Relaxed structures: Fm-3m Au(110) on Im-3m Cr(110)

3 cells of Au(110) on 3 of Cr(110), with [1-1-2] along [1-11]; the film is strained by +1.5% and +1.5% in the plane and −1.8% along its normal. The learned potential PET-MAD placed the film on the substrate, for up to three pairs of terminations. DFT then relaxed up to 6 Å on each side of the interface, with the rest of the substrate held and the rest of the film rigid, and the same atoms of each slab alone.

The interface (Au24Cr36), relaxed in r2SCAN+rVV10:
60
Lattice="2.9508 4.173 0 -5.9016 4.173 0 0 0 35.84" pbc="T T F"
Cr -2.951 2.086 6.721
Cr 0 2.087 6.721
Cr -4.426 4.173 6.721
Cr -1.475 4.173 6.721
Cr 1.475 4.173 6.721
Cr -2.951 6.26 6.721
Cr 0 0 8.807
Cr -1.475 2.087 8.807
Cr 1.475 2.087 8.807
Cr -2.951 4.173 8.807
Cr 0 4.173 8.807
Cr -1.475 6.26 8.807
Cr -2.951 2.086 10.894
Cr 0 2.087 10.894
Cr -4.426 4.173 10.894
Cr -1.475 4.173 10.894
Cr 1.475 4.173 10.894
Cr -2.951 6.26 10.894
Cr 0.001 0.001 12.979
Cr -1.474 2.085 12.981
Cr 1.475 2.089 12.98
Cr -2.95 4.173 12.98
Cr 0 4.173 12.979
Cr -1.475 6.26 12.977
Cr 0.001 2.087 15.072
Cr -4.424 4.182 15.058
Cr -1.476 4.166 15.058
Cr 1.476 4.173 15.064
Cr -2.942 6.269 15.065
Cr -0.007 6.252 15.065
Cr 0.002 0.042 17.12
Cr 0 4.132 17.122
Cr -2.948 4.175 17.111
Cr -1.474 6.263 17.122
Cr -1.53 2.083 17.199
Cr -4.369 6.262 17.201
Au 0 2.097 19.341
Au -4.468 3.625 19.297
Au -1.425 4.743 19.3
Au 1.48 4.181 19.424
Au -2.446 2.448 20.747
Au -3.448 5.923 20.746
Au 0.006 2.1 22.12
Au -4.843 3.603 22.089
Au -1.046 4.769 22.092
Au 1.484 4.185 23.414
Au -2.464 2.748 23.527
Au -3.423 5.622 23.527
Au 0.008 2.098 24.947
Au -4.91 3.489 24.947
Au -0.976 4.88 24.947
Au -2.452 2.793 26.318
Au 1.482 4.184 26.318
Au -3.436 5.575 26.318
Au 0.008 2.096 27.907
Au -4.91 3.487 27.907
Au -0.975 4.878 27.907
Au -2.45 2.793 29.101
Au 1.484 4.184 29.101
Au -3.433 5.575 29.101

The strained slab of Fm-3m Au(110) alone (Au24), relaxed in r2SCAN+rVV10:
24
Lattice="2.9508 4.173 0 -5.9016 4.173 0 0 0 23.04" pbc="T T F"
Au 0.01 2.102 6.619
Au -4.908 3.493 6.619
Au -0.974 4.884 6.619
Au -2.449 2.797 7.829
Au 1.485 4.188 7.829
Au -3.433 5.579 7.829
Au 0.008 2.099 9.416
Au -4.91 3.49 9.416
Au -0.975 4.881 9.416
Au -2.451 2.795 10.764
Au 1.484 4.186 10.764
Au -3.434 5.577 10.764
Au 0.009 2.098 12.255
Au -4.91 3.489 12.255
Au -0.975 4.88 12.255
Au -2.451 2.794 13.626
Au 1.483 4.185 13.626
Au -3.435 5.576 13.626
Au 0.009 2.096 15.214
Au -4.909 3.487 15.214
Au -0.975 4.878 15.214
Au -2.449 2.793 16.408
Au 1.485 4.184 16.408
Au -3.433 5.575 16.408
